Relaxed point defects in ZnGeIn2N4 (P-4)

Each is one defect in a periodic cell, named by the atoms that it adds and removes. Nearby atoms may have rearranged, and its site needn't be the most stable one. Unless it was free, the lattice is the bulk crystal's, which may come from another functional.

In in place of one N atom (Ge20In41N79Zn20, charge +2), loosely relaxed in r2SCAN:
160
Lattice="9.5386 0 0 0 9.5386 0 0 0 23.506" pbc="T T T"
N 6.045 1.149 0.898
N 1.321 1.157 1.003
N 3.399 3.535 1.044
N 8.153 3.545 0.98
N 1.337 5.883 1.013
N 6.1 5.916 1.009
N 3.385 8.313 0.988
N 8.127 8.291 0.979
Zn 9.449 2.308 1.907
Zn 4.865 2.392 1.89
Ge 7.02 9.473 1.937
Ge 7.153 4.738 2.026
Zn 4.733 7.126 1.982
Zn 9.494 7.074 1.95
Ge 2.335 9.481 2.008
Ge 2.396 4.755 2.06
N 8.188 0.983 2.918
N 3.606 0.969 3.024
N 1.131 8.389 2.989
N 1.166 3.645 3.134
N 5.954 3.719 3.091
N 3.587 5.818 3.099
N 8.355 5.766 3.082
N 5.881 8.442 3.054
Zn 3.185 2.632 3.837
Ge 9.377 9.425 3.913
Zn 7.119 2.324 4.067
Ge 4.865 4.876 4.137
Zn 2.36 7.169 4.108
Zn 7.149 7.157 4.058
Ge 4.761 9.494 4.143
Ge 0.004 4.791 4.154
In 0.947 1.945 4.716
N 8.399 8.367 5.123
N 5.843 1.131 5.155
N 8.552 3.49 5.185
N 3.825 3.758 5.235
N 1.108 5.902 5.176
N 5.94 5.978 5.184
N 3.589 8.454 5.198
In 7.179 0.022 6.442
In 2.411 4.807 6.496
In 7.186 4.806 6.48
In 0.028 7.203 6.493
In 4.774 7.216 6.516
In 2.427 0.159 6.576
In 4.846 2.403 6.568
In 9.474 2.624 7.058
N 6.038 3.625 7.825
N 3.586 6.018 7.799
N 8.365 6.007 7.793
N 1.224 8.415 7.779
N 6.009 8.39 7.791
N 8.262 1.185 7.888
N 3.645 1.28 7.905
N 1.32 3.79 8.03
In 4.782 4.821 9.13
In 2.414 7.21 9.138
In 7.155 7.187 9.137
In 4.829 0.018 9.165
In 2.451 2.432 9.25
In 7.108 2.433 9.245
In 0.01 9.535 9.169
In 9.534 4.942 9.262
N 5.976 5.996 10.444
N 3.606 8.384 10.448
N 1.193 1.215 10.453
N 5.958 1.216 10.511
N 3.639 3.649 10.497
N 8.369 3.63 10.468
N 1.236 6.085 10.51
N 8.345 8.363 10.457
In 2.396 0.015 11.781
In 7.162 0.013 11.803
In 0.006 2.409 11.791
In 4.773 2.417 11.827
In 2.399 4.818 11.795
In 7.146 4.807 11.795
In 4.776 7.174 11.781
In 9.535 7.214 11.826
N 3.577 1.202 13.094
N 8.361 1.207 13.091
N 1.197 3.613 13.079
N 5.971 3.615 13.108
N 3.598 5.987 13.1
N 8.353 5.982 13.094
N 1.201 8.396 13.108
N 5.957 8.367 13.093
In 4.759 0.006 14.423
In 9.533 0.018 14.436
In 2.373 2.396 14.392
In 7.152 2.392 14.398
In 4.763 4.785 14.433
In 9.531 4.778 14.419
In 2.381 7.166 14.397
In 7.142 7.164 14.401
N 1.193 1.226 15.722
N 5.96 1.216 15.712
N 3.568 3.559 15.712
N 8.342 3.561 15.715
N 1.19 5.987 15.71
N 5.962 5.99 15.724
N 3.569 8.331 15.719
N 8.337 8.333 15.716
In 4.751 2.373 17.04
In 9.52 2.378 17.049
In 2.365 4.76 16.998
In 7.139 4.759 17.003
In 4.752 7.148 17.048
In 9.521 7.143 17.04
In 2.367 9.532 17.004
In 7.134 9.531 17.004
N 3.615 1.091 18.334
N 8.381 1.09 18.335
N 5.894 3.647 18.33
N 1.126 3.652 18.332
N 3.611 5.86 18.327
N 8.384 5.86 18.333
N 1.122 8.419 18.33
N 5.893 8.423 18.338
Ge 4.745 4.746 19.337
Ge 9.519 4.749 19.345
Ge 4.744 9.517 19.349
Ge 9.515 9.514 19.344
Zn 2.358 2.359 19.363
Zn 7.127 2.358 19.369
Zn 2.356 7.128 19.362
Zn 7.128 7.129 19.366
N 1.028 1.145 20.394
N 5.791 1.15 20.405
N 3.692 3.573 20.385
N 8.473 3.567 20.393
N 1.029 5.918 20.398
N 5.791 5.917 20.389
N 3.689 8.338 20.397
N 8.468 8.336 20.396
Ge 4.733 2.363 21.387
Ge 9.522 2.355 21.389
Zn 2.358 4.736 21.407
Zn 7.126 4.738 21.393
Ge 4.735 7.117 21.385
Ge 9.511 7.12 21.393
Zn 2.346 9.502 21.414
Zn 7.124 9.501 21.407
N 3.537 1.337 22.434
N 8.334 1.32 22.436
N 5.92 3.398 22.434
N 8.328 6.076 22.436
N 5.922 8.141 22.434
N 1.166 3.385 22.452
N 3.556 6.081 22.451
N 1.154 8.139 22.462
Ge 7.125 2.355 23.418
Zn 4.751 4.747 23.446
Zn 9.514 4.727 23.434
Ge 7.115 7.097 23.438
Zn 4.698 9.493 23.39
Zn 9.494 9.49 23.446
Ge 2.355 2.353 23.468
Ge 2.356 7.105 23.466

In in place of one N atom (Ge20In41N79Zn20, charge +4), relaxed in r2SCAN:
160
Lattice="9.5386 0 0 0 9.5386 0 0 0 23.506" pbc="T T T"
Zn 4.7 2.41 0.472
N 3.267 3.607 0.98
N 1.287 1.171 1.067
N 6.147 1.192 1.066
N 8.188 3.582 1.064
N 6.107 5.949 1.064
N 1.321 5.953 1.069
N 3.376 8.323 1.057
N 8.15 8.334 1.064
Zn 9.494 7.108 2.04
Zn 9.49 2.373 2.068
Ge 2.359 4.785 2.111
Ge 7.146 4.765 2.096
Zn 4.734 7.124 2.072
Ge 2.348 9.516 2.056
Ge 7.103 9.481 2.105
Zn 4.961 2.223 2.776
N 8.326 1.022 3.116
N 1.129 3.72 3.124
N 3.575 5.805 3.136
N 8.338 5.806 3.135
N 5.903 8.447 3.138
N 1.174 8.479 3.132
N 3.542 0.958 3.2
N 5.987 3.765 3.223
Ge 9.406 9.388 4.077
Zn 7.239 2.368 4.244
Ge 4.764 4.823 4.226
Ge 9.507 4.782 4.207
Zn 2.359 7.12 4.188
Zn 7.109 7.103 4.159
Ge 4.748 9.419 4.264
In 2.223 2.297 4.364
N 5.83 1.133 5.17
N 8.479 3.591 5.24
N 1.088 5.898 5.21
N 8.399 8.368 5.214
N 3.685 3.652 5.253
N 5.864 5.924 5.252
N 3.6 8.358 5.264
In 7.135 0.009 6.526
In 7.164 4.758 6.542
In 2.4 0.004 6.599
In 0.075 2.362 6.584
In 4.796 2.381 6.606
In 2.373 4.812 6.574
In 4.771 7.145 6.629
In 9.531 7.137 6.576
N 8.353 1.196 7.789
N 5.993 3.574 7.85
N 8.32 5.966 7.841
N 1.189 8.356 7.821
N 5.986 8.366 7.845
N 3.563 1.212 7.86
N 1.224 3.578 7.857
N 3.549 5.972 7.876
In 4.777 0.001 9.19
In 9.523 0.001 9.174
In 2.382 2.39 9.22
In 7.171 2.382 9.184
In 4.769 4.761 9.183
In 9.524 4.774 9.175
In 2.372 7.166 9.208
In 7.149 7.154 9.193
N 1.168 1.189 10.466
N 5.965 1.201 10.462
N 3.579 3.583 10.482
N 8.346 3.579 10.468
N 1.17 5.967 10.465
N 5.947 5.965 10.467
N 3.57 8.361 10.471
N 8.341 8.354 10.465
In 2.366 0.002 11.799
In 4.765 2.382 11.802
In 9.522 2.383 11.804
In 2.366 4.772 11.794
In 7.139 4.768 11.792
In 4.754 7.152 11.797
In 9.52 7.155 11.801
In 7.142 9.537 11.798
N 3.564 1.19 13.092
N 8.331 1.186 13.097
N 1.169 3.588 13.093
N 5.943 3.587 13.096
N 3.56 5.959 13.091
N 8.33 5.956 13.092
N 1.167 8.356 13.095
N 5.938 8.356 13.092
In 2.361 2.384 14.392
In 7.131 2.382 14.395
In 4.744 4.768 14.416
In 9.514 4.768 14.42
In 2.359 7.151 14.392
In 7.13 7.151 14.39
In 4.746 9.537 14.418
In 9.515 9.536 14.423
N 1.17 1.214 15.718
N 5.94 1.209 15.72
N 3.543 3.562 15.718
N 8.317 3.557 15.72
N 1.168 5.982 15.719
N 5.937 5.981 15.714
N 3.546 8.327 15.715
N 8.315 8.324 15.719
In 4.736 2.382 17.025
In 9.509 2.381 17.034
In 2.35 4.767 17
In 7.123 4.767 16.992
In 4.738 7.15 17.027
In 9.508 7.149 17.035
In 2.352 9.533 16.993
In 7.125 9.531 16.997
N 3.599 1.103 18.337
N 8.373 1.096 18.344
N 1.102 3.663 18.349
N 5.873 3.659 18.336
N 3.596 5.878 18.343
N 8.36 5.873 18.341
N 1.114 8.424 18.342
N 5.878 8.42 18.343
Zn 2.343 2.374 19.338
Zn 7.121 2.377 19.33
Ge 4.738 4.771 19.328
Ge 9.495 4.769 19.343
Ge 4.732 9.525 19.326
Ge 9.51 9.523 19.34
Zn 2.346 7.141 19.359
Zn 7.123 7.146 19.358
N 1.028 1.163 20.41
N 5.791 1.151 20.402
N 3.678 3.603 20.402
N 8.422 3.591 20.403
N 1.006 5.936 20.417
N 5.78 5.923 20.424
N 3.687 8.375 20.421
N 8.46 8.357 20.414
Ge 4.733 2.376 21.308
Ge 9.487 2.374 21.354
Zn 2.341 4.772 21.407
Zn 7.138 4.796 21.408
Ge 4.732 7.15 21.383
Ge 9.502 7.146 21.405
Zn 2.324 9.5 21.408
Zn 7.122 9.514 21.406
N 1.081 3.434 22.431
N 8.354 1.316 22.452
N 3.559 1.404 22.531
N 5.897 3.346 22.539
N 3.529 6.143 22.455
N 8.321 6.119 22.485
N 1.143 8.173 22.489
N 5.935 8.155 22.468
Zn 4.706 9.37 23.438
Ge 2.182 2.393 23.464
Ge 7.261 2.375 23.485
Zn 9.506 4.794 23.48
Zn 4.746 4.939 23.454
Ge 2.331 7.14 23.497
Ge 7.132 7.14 23.501
Zn 9.496 9.5 23.481

In in place of one N atom (Ge20In41N79Zn20, charge -2), loosely relaxed in r2SCAN:
160
Lattice="9.5386 0 0 0 9.5386 0 0 0 23.506" pbc="T T T"
Zn 4.772 9.536 -0.002
N 1.347 1.178 0.994
N 6.124 1.182 1.023
N 3.416 3.576 1.012
N 8.189 3.573 1.012
N 1.355 5.95 1.021
N 6.123 5.949 1.003
N 3.412 8.348 1.013
N 8.185 8.345 1.015
Zn 0.007 2.368 2.022
Zn 4.767 2.382 2.03
Ge 7.154 4.764 2.044
Zn 4.769 7.142 2.019
Zn 9.537 7.149 2.031
Ge 2.371 9.537 2.043
Ge 2.388 4.76 2.058
Ge 7.156 9.531 2.06
N 3.574 1.049 3.038
N 1.18 3.697 3.047
N 5.946 3.721 3.046
N 3.603 5.813 3.048
N 8.364 5.806 3.043
N 5.935 8.477 3.041
N 8.378 1.036 3.052
N 1.17 8.491 3.051
Zn 2.386 2.376 4.107
Zn 7.183 2.39 4.057
Ge 0.002 4.75 4.087
Ge 4.778 4.771 4.103
Zn 7.14 7.13 4.066
Zn 2.397 7.165 4.061
Ge 0.003 9.529 4.121
Ge 4.746 9.534 4.074
N 5.869 1.147 5.019
N 1.104 1.13 5.141
N 3.68 3.635 5.116
N 8.445 3.623 5.113
N 1.114 5.905 5.051
N 5.877 5.903 5.131
N 3.667 8.394 5.108
N 8.425 8.371 5.1
In 7.059 9.498 6.323
In 4.87 2.408 6.41
In 2.404 4.827 6.386
In 7.167 4.752 6.434
In 9.522 7.076 6.409
In 2.394 9.53 6.445
In 0.004 2.385 6.489
In 4.762 7.157 6.47
N 3.727 1.147 7.642
N 8.128 1.248 7.593
N 1.265 3.616 7.691
N 1.181 8.269 7.669
N 5.981 3.604 7.785
N 8.365 5.905 7.765
N 3.526 6.018 7.767
N 6.011 8.304 7.76
In 9.22 9.364 8.778
In 2.647 2.478 8.907
In 7.176 2.405 9.141
In 0.065 4.724 9.108
In 4.773 4.842 9.06
In 7.124 7.037 9.085
In 2.347 7.216 9.131
In 4.807 9.52 9.103
In 1.04 1.197 10.406
N 5.974 1.193 10.436
N 3.671 3.664 10.423
N 1.206 5.961 10.43
N 5.928 5.955 10.433
N 8.26 8.222 10.407
N 3.611 8.343 10.448
N 8.339 3.637 10.468
In 4.812 2.429 11.749
In 2.365 4.729 11.741
In 0.048 7.201 11.737
In 7.173 9.514 11.735
In 7.154 4.867 11.769
In 4.763 7.112 11.768
In 2.633 9.497 12.02
In 9.265 2.543 12.135
N 5.992 3.639 13.098
N 3.559 5.931 13.09
N 8.388 6.01 13.096
N 5.943 8.333 13.083
N 3.763 1.268 13.24
N 1.181 3.68 13.208
N 1.223 8.323 13.159
N 8.16 1.134 13.276
In 2.402 2.411 14.412
In 4.763 4.783 14.423
In 2.404 7.115 14.436
In 7.159 7.171 14.393
In 9.537 9.531 14.435
In 7.044 2.43 14.505
In 9.523 4.863 14.499
In 4.867 9.519 14.501
N 1.203 1.222 15.735
N 5.97 5.993 15.739
N 3.587 3.577 15.769
N 8.336 3.585 15.764
N 1.21 6.013 15.814
N 3.592 8.319 15.753
N 8.341 8.319 15.764
N 5.955 1.221 15.859
In 2.387 0 17.011
In 7.142 4.787 17.042
In 0.002 2.39 17.052
In 4.739 2.399 17.117
In 2.391 4.771 17.05
In 4.778 7.151 17.076
In 9.533 7.174 17.101
In 7.176 9.532 17.059
N 3.608 1.094 18.39
N 8.418 1.114 18.38
N 1.137 3.659 18.376
N 5.911 3.676 18.389
N 3.638 5.878 18.386
N 8.394 5.877 18.387
N 1.152 8.45 18.381
N 5.912 8.429 18.387
Ge 0.01 0.007 19.393
Zn 2.37 2.376 19.413
Zn 7.162 2.388 19.399
Ge -0.001 4.766 19.385
Ge 4.771 4.773 19.4
Zn 2.391 7.162 19.402
Zn 7.151 7.151 19.419
Ge 4.766 9.535 19.387
N 5.819 1.176 20.427
N 3.717 3.592 20.437
N 8.492 3.594 20.44
N 1.053 5.944 20.429
N 3.722 8.363 20.443
N 8.494 8.366 20.435
N 1.052 1.171 20.455
N 5.821 5.941 20.452
Ge 4.77 2.381 21.435
Ge 9.537 2.383 21.444
Ge 0.002 7.151 21.435
Ge 4.769 7.153 21.444
Zn 7.151 -0.001 21.455
Zn 2.382 4.768 21.461
Zn 7.158 4.762 21.469
Zn 2.389 9.532 21.472
N 3.587 1.35 22.478
N 8.347 1.348 22.475
N 1.187 3.416 22.478
N 5.957 3.409 22.477
N 3.581 6.117 22.479
N 8.356 6.12 22.476
N 1.187 8.177 22.478
N 5.958 8.186 22.478
Ge 2.385 2.381 23.495
Ge 7.153 2.377 23.501
Zn 0.003 4.766 23.503
Zn 4.766 4.76 23.497
Ge 2.383 7.147 23.502
Ge 7.156 7.151 23.496
Zn 9.529 9.527 23.493

In in place of one N atom (Ge20In41N79Zn20, charge +3, atomic moments summing to 0.7 μB), relaxed in r2SCAN:
160
Lattice="9.5386 0 0 0 9.5386 0 0 0 23.506" pbc="T T T"
Ge 2.322 7.133 -0.002
Zn 4.687 2.408 0.511
N 6.128 1.173 1.041
N 3.256 3.619 0.953
N 3.366 8.324 1.048
N 1.28 1.165 1.058
N 8.183 3.571 1.053
N 1.312 5.94 1.065
N 6.102 5.94 1.056
N 8.136 8.324 1.053
Zn 9.478 2.352 2.081
Ge 2.353 4.776 2.113
Ge 7.149 4.758 2.09
Zn 4.725 7.123 2.066
Zn 9.494 7.126 2.068
Ge 2.321 9.498 2.069
Ge 7.103 9.474 2.108
Zn 4.99 2.197 2.818
N 8.294 1.01 3.09
N 1.138 3.696 3.131
N 3.572 5.804 3.129
N 8.342 5.788 3.124
N 5.884 8.441 3.122
N 1.139 8.465 3.113
N 3.531 0.958 3.195
N 5.988 3.768 3.217
Zn 7.261 2.356 4.228
Ge 4.774 4.837 4.225
Ge 9.513 4.77 4.203
Zn 2.338 7.136 4.168
Zn 7.118 7.107 4.15
Ge 9.453 9.489 4.175
Ge 4.735 9.409 4.256
In 2.248 2.298 4.414
N 5.818 1.134 5.156
N 8.489 3.579 5.242
N 1.09 5.892 5.206
N 5.875 5.935 5.247
N 8.361 8.335 5.181
N 3.719 3.683 5.262
N 3.586 8.362 5.27
In 7.15 -0.001 6.498
In 7.18 4.765 6.53
In 9.528 7.162 6.545
In 2.404 0.076 6.58
In 0.123 2.347 6.565
In 4.806 2.388 6.606
In 2.374 4.812 6.571
In 4.77 7.154 6.619
N 8.362 1.202 7.773
N 6.01 3.585 7.85
N 8.336 5.978 7.834
N 1.205 8.379 7.797
N 5.992 8.372 7.841
N 3.602 1.222 7.895
N 1.227 3.595 7.877
N 3.555 5.978 7.877
In 4.798 0.004 9.195
In 9.529 0.004 9.154
In 2.39 2.397 9.218
In 7.188 2.385 9.172
In 4.774 4.765 9.174
In 9.532 4.788 9.171
In 2.374 7.186 9.187
In 7.156 7.157 9.179
N 1.17 1.19 10.466
N 5.985 1.211 10.472
N 3.587 3.592 10.489
N 8.354 3.588 10.47
N 1.181 5.985 10.466
N 5.955 5.97 10.466
N 3.577 8.365 10.474
N 8.347 8.36 10.461
In 2.368 0.004 11.795
In 7.153 0.001 11.797
In 4.771 2.385 11.799
In 9.526 2.386 11.8
In 2.37 4.78 11.79
In 7.142 4.77 11.789
In 4.758 7.154 11.793
In 9.524 7.162 11.797
N 3.568 1.192 13.094
N 8.338 1.191 13.104
N 1.173 3.592 13.094
N 5.946 3.592 13.102
N 3.563 5.963 13.097
N 8.334 5.96 13.095
N 1.169 8.36 13.101
N 5.942 8.358 13.094
In 2.362 2.385 14.39
In 7.132 2.383 14.397
In 4.743 4.769 14.418
In 9.514 4.768 14.421
In 2.359 7.152 14.394
In 7.131 7.152 14.392
In 4.747 9.536 14.418
In 9.516 9.537 14.428
N 1.172 1.217 15.722
N 5.94 1.209 15.722
N 3.542 3.562 15.721
N 8.318 3.557 15.723
N 1.168 5.982 15.722
N 5.937 5.983 15.719
N 3.546 8.328 15.718
N 8.315 8.324 15.723
In 4.733 2.379 17.028
In 9.506 2.379 17.039
In 2.346 4.764 17.003
In 7.119 4.764 16.994
In 4.735 7.148 17.031
In 9.504 7.146 17.039
In 2.35 9.531 16.996
In 7.121 9.529 17.001
N 3.596 1.1 18.338
N 8.37 1.092 18.345
N 5.87 3.656 18.336
N 3.593 5.874 18.344
N 8.357 5.869 18.341
N 1.112 8.421 18.342
N 5.875 8.418 18.346
N 1.099 3.659 18.352
Zn 2.341 2.368 19.347
Zn 7.115 2.37 19.337
Ge 4.733 4.765 19.333
Ge 9.49 4.764 19.348
Ge 4.728 9.522 19.331
Ge 9.506 9.517 19.345
Zn 2.342 7.138 19.367
Zn 7.119 7.138 19.366
N 5.784 1.15 20.403
N 1.023 1.158 20.409
N 3.675 3.597 20.402
N 8.416 3.585 20.401
N 1.001 5.932 20.414
N 5.774 5.919 20.422
N 3.68 8.372 20.418
N 8.455 8.35 20.412
Ge 4.727 2.371 21.323
Ge 9.479 2.367 21.357
Zn 2.336 4.766 21.413
Zn 7.127 4.783 21.421
Ge 4.725 7.146 21.386
Ge 9.496 7.14 21.41
Zn 2.321 9.498 21.422
Zn 7.117 9.508 21.413
N 8.346 1.309 22.446
N 1.075 3.428 22.423
N 3.52 6.14 22.449
N 3.551 1.4 22.528
N 5.89 3.344 22.537
N 8.314 6.11 22.479
N 5.928 8.149 22.461
N 1.137 8.167 22.486
Zn 4.703 9.367 23.448
Ge 2.174 2.389 23.464
Ge 7.249 2.361 23.486
Zn 9.502 4.788 23.489
Zn 4.737 4.936 23.455
Ge 7.126 7.133 23.5
Zn 9.487 9.491 23.496

In in place of one N atom (Ge20In41N79Zn20, charge +1, atomic moments summing to 0.7 μB), loosely relaxed in r2SCAN:
160
Lattice="9.5386 0 0 0 9.5386 0 0 0 23.506" pbc="T T T"
N 6.048 1.15 0.891
N 1.322 1.159 0.998
N 3.4 3.536 1.03
N 8.156 3.546 0.973
N 1.338 5.881 1.002
N 6.101 5.916 0.998
N 3.386 8.314 0.979
N 8.13 8.294 0.966
Zn 9.457 2.317 1.926
Zn 4.862 2.389 1.892
Zn 9.496 7.076 1.949
Ge 7.026 9.475 1.934
Ge 7.154 4.738 2.022
Zn 4.733 7.125 1.982
Ge 2.337 9.483 2.007
Ge 2.394 4.751 2.057
N 8.191 0.985 2.914
N 3.615 0.97 3.009
N 1.131 8.39 2.98
N 5.887 8.442 3.041
N 1.167 3.645 3.123
N 5.951 3.72 3.077
N 3.587 5.815 3.086
N 8.36 5.768 3.065
Zn 3.171 2.623 3.844
Ge 9.379 9.428 3.918
Zn 7.121 2.331 4.074
Ge 4.864 4.875 4.131
Zn 2.36 7.167 4.109
Zn 7.152 7.153 4.058
Ge 4.766 9.491 4.137
Ge 0 4.786 4.152
In 0.965 1.929 4.762
N 8.397 8.362 5.119
N 5.843 1.13 5.15
N 8.523 3.511 5.177
N 3.829 3.757 5.227
N 1.108 5.9 5.17
N 5.935 5.982 5.172
N 3.601 8.442 5.184
In 7.181 0.023 6.446
In 2.407 4.802 6.497
In 7.177 4.812 6.482
In 0.029 7.201 6.497
In 4.775 7.211 6.518
In 2.443 0.145 6.566
In 4.846 2.401 6.569
In 9.449 2.654 7.054
N 6.033 3.626 7.83
N 3.584 6.016 7.8
N 8.363 6.009 7.798
N 1.229 8.414 7.779
N 6.006 8.389 7.793
N 8.261 1.19 7.892
N 3.646 1.274 7.906
N 1.317 3.794 8.041
In 4.779 4.82 9.134
In 2.413 7.209 9.139
In 7.154 7.189 9.14
In 0.01 -0.001 9.166
In 4.829 0.017 9.168
In 2.449 2.43 9.249
In 7.108 2.435 9.247
In 9.531 4.945 9.267
N 1.193 1.214 10.462
N 5.957 1.215 10.518
N 3.637 3.647 10.506
N 8.367 3.631 10.478
N 5.974 5.997 10.451
N 1.237 6.086 10.519
N 3.606 8.383 10.455
N 8.347 8.365 10.464
In 2.395 0.014 11.781
In 7.162 0.012 11.802
In 0.006 2.408 11.79
In 4.773 2.415 11.829
In 2.397 4.816 11.796
In 7.145 4.808 11.797
In 4.775 7.174 11.783
In 9.534 7.215 11.828
N 3.577 1.201 13.103
N 8.36 1.207 13.098
N 1.196 3.612 13.088
N 5.97 3.615 13.116
N 3.596 5.986 13.108
N 8.352 5.982 13.104
N 1.2 8.396 13.117
N 5.957 8.367 13.101
In 4.759 0.005 14.423
In 9.533 0.02 14.436
In 2.372 2.395 14.392
In 7.152 2.392 14.398
In 4.762 4.785 14.433
In 9.53 4.777 14.419
In 2.379 7.166 14.398
In 7.142 7.164 14.402
N 1.193 1.227 15.729
N 5.96 1.215 15.718
N 3.567 3.559 15.718
N 8.342 3.56 15.721
N 1.189 5.986 15.716
N 5.962 5.99 15.731
N 3.569 8.33 15.725
N 8.337 8.333 15.722
In 4.751 2.373 17.039
In 9.52 2.378 17.048
In 2.365 4.76 16.997
In 7.139 4.759 17.002
In 4.751 7.148 17.047
In 9.521 7.144 17.039
In 2.367 9.531 17.003
In 7.134 9.531 17.003
N 3.615 1.09 18.336
N 8.381 1.089 18.337
N 5.894 3.647 18.332
N 1.126 3.652 18.335
N 3.611 5.859 18.33
N 8.384 5.86 18.336
N 1.122 8.419 18.332
N 5.893 8.422 18.34
Ge 4.745 4.746 19.336
Ge 9.52 4.749 19.344
Ge 4.744 9.517 19.348
Ge 9.515 9.514 19.344
Zn 2.359 2.358 19.362
Zn 7.127 2.358 19.368
Zn 2.356 7.128 19.362
Zn 7.128 7.129 19.366
N 1.029 1.145 20.392
N 5.791 1.15 20.403
N 3.693 3.572 20.385
N 8.473 3.567 20.391
N 1.029 5.919 20.397
N 5.791 5.917 20.386
N 3.69 8.338 20.395
N 8.469 8.337 20.395
Ge 4.734 2.362 21.386
Ge 9.522 2.355 21.387
Zn 2.359 4.737 21.407
Zn 7.126 4.738 21.392
Ge 4.735 7.118 21.384
Ge 9.512 7.121 21.392
Zn 2.347 9.502 21.413
Zn 7.125 9.502 21.407
N 3.537 1.336 22.428
N 8.335 1.321 22.43
N 1.166 3.385 22.444
N 5.923 3.398 22.429
N 3.557 6.082 22.444
N 8.328 6.076 22.43
N 5.923 8.141 22.427
N 1.155 8.141 22.457
Ge 7.128 2.356 23.418
Zn 4.751 4.746 23.447
Zn 9.515 4.728 23.434
Ge 7.117 7.099 23.435
Zn 4.7 9.493 23.391
Zn 9.497 9.494 23.449
Ge 2.355 2.353 23.465
Ge 2.357 7.105 23.464

In in place of one N atom (Ge20In41N79Zn20, charge -1, atomic moments summing to 0.7 μB), loosely relaxed in r2SCAN:
160
Lattice="9.5386 0 0 0 9.5386 0 0 0 23.506" pbc="T T T"
N 1.348 1.181 0.994
N 6.123 1.186 1.022
N 3.417 3.578 1.012
N 8.188 3.575 1.011
N 1.355 5.953 1.022
N 6.122 5.952 1.001
N 8.185 8.348 1.014
N 3.413 8.35 1.013
Ge 2.373 0.002 2.041
Zn 0.006 2.369 2.017
Zn 4.766 2.384 2.026
Ge 7.153 4.766 2.039
Zn 4.769 7.146 2.015
Zn 9.537 7.153 2.028
Ge 2.388 4.762 2.054
Ge 7.157 9.534 2.056
N 3.576 1.051 3.045
N 1.181 3.697 3.046
N 5.946 3.723 3.047
N 3.602 5.816 3.05
N 8.361 5.809 3.042
N 5.938 8.479 3.043
N 8.375 1.041 3.056
N 1.17 8.496 3.053
Zn 2.397 7.172 4.049
Zn 2.387 2.38 4.099
Zn 7.177 2.394 4.051
Ge -0.001 4.748 4.077
Ge 4.78 4.774 4.099
Zn 7.14 7.134 4.061
Ge 0.001 9.534 4.117
Ge 4.752 9.534 4.074
N 5.87 1.148 5.035
N 1.109 5.911 5.037
N 1.102 1.133 5.143
N 3.68 3.639 5.118
N 8.436 3.631 5.115
N 5.877 5.905 5.136
N 3.674 8.392 5.111
N 8.422 8.379 5.106
In 7.066 9.508 6.335
In 4.858 2.407 6.406
In 7.162 4.758 6.437
In 2.411 4.855 6.361
In 9.51 7.062 6.389
In 2.397 9.526 6.424
In 9.535 2.391 6.472
In 4.767 7.158 6.474
N 8.179 1.219 7.628
N 1.228 8.213 7.64
N 3.677 1.176 7.658
N 1.213 3.684 7.655
N 6 3.575 7.786
N 8.332 5.944 7.778
N 3.557 5.986 7.779
N 5.983 8.337 7.772
In 9.3 9.312 8.732
In 2.599 2.576 8.829
In 4.771 0.006 9.105
In 7.185 2.38 9.141
In 0.023 4.75 9.11
In 4.807 4.814 9.069
In 7.108 7.092 9.098
In 2.376 7.186 9.133
In 1.094 1.194 10.382
N 5.964 1.193 10.435
N 3.643 3.63 10.418
N 1.196 5.962 10.432
N 5.943 5.958 10.439
N 8.299 8.289 10.406
N 8.351 3.601 10.474
N 3.599 8.351 10.459
In 7.178 0.013 11.746
In 2.384 4.762 11.746
In 0.019 7.173 11.748
In 4.775 2.385 11.756
In 7.13 4.81 11.772
In 4.791 7.14 11.774
In 9.366 2.583 12.138
In 2.553 9.406 12.062
N 5.956 3.598 13.095
N 3.589 5.949 13.088
N 8.354 5.978 13.091
N 5.969 8.36 13.086
N 3.703 1.222 13.219
N 8.228 1.165 13.238
N 1.224 3.727 13.24
N 1.176 8.254 13.21
In 2.408 2.409 14.431
In 4.768 4.775 14.427
In 7.154 7.166 14.397
In 7.065 2.418 14.486
In 9.514 4.876 14.515
In 2.415 7.084 14.463
In 4.852 9.52 14.499
In 9.529 9.523 14.457
N 1.201 1.219 15.737
N 5.968 5.988 15.736
N 5.961 1.218 15.836
N 3.594 3.574 15.774
N 8.332 3.581 15.756
N 1.207 6.003 15.833
N 3.593 8.316 15.754
N 8.333 8.311 15.769
In 2.388 -0.001 17.017
In 7.142 4.784 17.045
In 4.753 2.393 17.117
In 9.537 2.39 17.057
In 2.394 4.761 17.064
In 4.78 7.146 17.083
In 9.532 7.172 17.115
In 7.169 9.531 17.063
N 3.614 1.094 18.382
N 8.415 1.112 18.375
N 1.134 3.653 18.376
N 5.913 3.674 18.387
N 3.639 5.876 18.386
N 8.392 5.873 18.386
N 5.911 8.427 18.385
N 1.151 8.452 18.379
Ge 0.009 0.008 19.395
Zn 2.374 2.373 19.418
Zn 7.162 2.388 19.408
Ge 4.772 4.772 19.403
Ge 9.537 4.765 19.388
Zn 7.15 7.149 19.427
Zn 2.391 7.161 19.409
Ge 4.766 9.534 19.389
N 5.82 1.176 20.425
N 3.716 3.59 20.433
N 8.491 3.594 20.438
N 1.052 5.945 20.425
N 3.721 8.363 20.44
N 8.493 8.366 20.431
N 1.051 1.173 20.451
N 5.82 5.942 20.45
Ge 4.77 2.382 21.435
Ge 9.537 2.385 21.445
Ge 0.002 7.152 21.434
Ge 4.768 7.154 21.445
Zn 7.152 0 21.458
Zn 2.382 4.769 21.461
Zn 7.158 4.764 21.472
Zn 2.387 9.533 21.473
N 8.347 1.349 22.474
N 3.586 1.351 22.475
N 1.188 3.419 22.475
N 5.956 3.411 22.475
N 3.579 6.119 22.476
N 8.355 6.121 22.474
N 1.187 8.179 22.475
N 5.958 8.189 22.475
Zn 4.771 0 23.503
Ge 2.385 2.384 23.493
Ge 7.152 2.379 23.499
Zn 0.003 4.769 23.502
Zn 4.765 4.762 23.495
Ge 2.383 7.149 23.5
Ge 7.155 7.153 23.494
Zn 9.531 9.529 23.492
